Relaxed crystal structures

Ho2OsAl3 (P63/mmc), relaxed in r2SCAN:
{"group": "P6_3/mmc", "cell": {"a": 5.45, "c": 8.745}, "sites": [["Ho", "4f", "1/3", "2/3", 0.0535], ["Os", "2a", 0, 0, 0], ["Al", "6h", 0.8379, 0.6758, 0.25]]}

Nb2NiAl3 (P63/mmc), relaxed in r2SCAN:
{"group": "P6_3/mmc", "cell": {"a": 5.127, "c": 7.79}, "sites": [["Nb", "4f", "1/3", "2/3", 0.0699], ["Ni", "2a", 0, 0, 0], ["Al", "6h", 0.8324, 0.6648, 0.25]]}

Nb2CuAl3 (P63/mmc), relaxed in r2SCAN:
{"group": "P6_3/mmc", "cell": {"a": 5.124, "c": 7.961}, "sites": [["Nb", "4f", "1/3", "2/3", 0.069], ["Cu", "2a", 0, 0, 0], ["Al", "6h", 0.8309, 0.6618, 0.25]]}

Th2OsAl3 (P63/mmc), relaxed in r2SCAN:
{"group": "P6_3/mmc", "cell": {"a": 5.596, "c": 8.971}, "sites": [["Th", "4f", "1/3", "2/3", 0.0503], ["Os", "2a", 0, 0, 0], ["Al", "6h", 0.8388, 0.6776, 0.25]]}

Pa2IrAl3 (P63/mmc), relaxed in r2SCAN:
{"group": "P6_3/mmc", "cell": {"a": 5.601, "c": 8.266}, "sites": [["Pa", "4f", "1/3", "2/3", 0.0874], ["Ir", "2a", 0, 0, 0], ["Al", "6h", 0.8361, 0.6722, 0.25]]}

Pa2OsAl3 (P63/mmc), relaxed in r2SCAN:
{"group": "P6_3/mmc", "cell": {"a": 5.556, "c": 8.38}, "sites": [["Pa", "4f", "1/3", "2/3", 0.0836], ["Os", "2a", 0, 0, 0], ["Al", "6h", 0.8358, 0.6716, 0.25]]}

Pa2CoAl3 (P63/mmc), relaxed in r2SCAN:
{"group": "P6_3/mmc", "cell": {"a": 5.545, "c": 8.222}, "sites": [["Pa", "4f", "1/3", "2/3", 0.0846], ["Co", "2a", 0, 0, 0], ["Al", "6h", 0.837, 0.674, 0.25]]}

Pa2CoAl3 (P63/mmc), no spin, relaxed in r2SCAN:
{"group": "P6_3/mmc", "cell": {"a": 5.555, "c": 8.117}, "sites": [["Pa", "4f", "1/3", "2/3", 0.0843], ["Co", "2a", 0, 0, 0], ["Al", "6h", 0.8396, 0.6792, 0.25]]}

Ti2CuAl3 (P63/mmc), relaxed in r2SCAN:
{"group": "P6_3/mmc", "cell": {"a": 5.153, "c": 7.875}, "sites": [["Ti", "4f", "1/3", "2/3", 0.0707], ["Cu", "2a", 0, 0, 0], ["Al", "6h", 0.8306, 0.6612, 0.25]]}

ZrAl2 (P63/mmc), relaxed in PBEsol:
{"group": "P6_3/mmc", "cell": {"a": 5.256, "c": 8.69}, "sites": [["Zr", "4f", "1/3", "2/3", 0.0647], ["Al", "2a", 0, 0, 0], ["Al", "6h", 0.8291, 0.6582, 0.25]]}

Zr2VAl3 (P63/mmc), relaxed in PBEsol:
{"group": "P6_3/mmc", "cell": {"a": 5.294, "c": 8.605}, "sites": [["Zr", "4f", "1/3", "2/3", 0.053], ["V", "2a", 0, 0, 0], ["Al", "6h", 0.832, 0.664, 0.25]]}

Zr2VAl3 (P63/mmc), relaxed in r2SCAN:
{"group": "P6_3/mmc", "cell": {"a": 5.335, "c": 17.429}, "sites": [["Zr", "4e", 0, 0, 0.0973], ["Zr", "4f", "1/3", "2/3", 0.8454], ["V", "4f", "1/3", "2/3", 0.124], ["Al", "6g", 0.5, 0, 0], ["Al", "6h", 0.165, 0.33, 0.25]]}
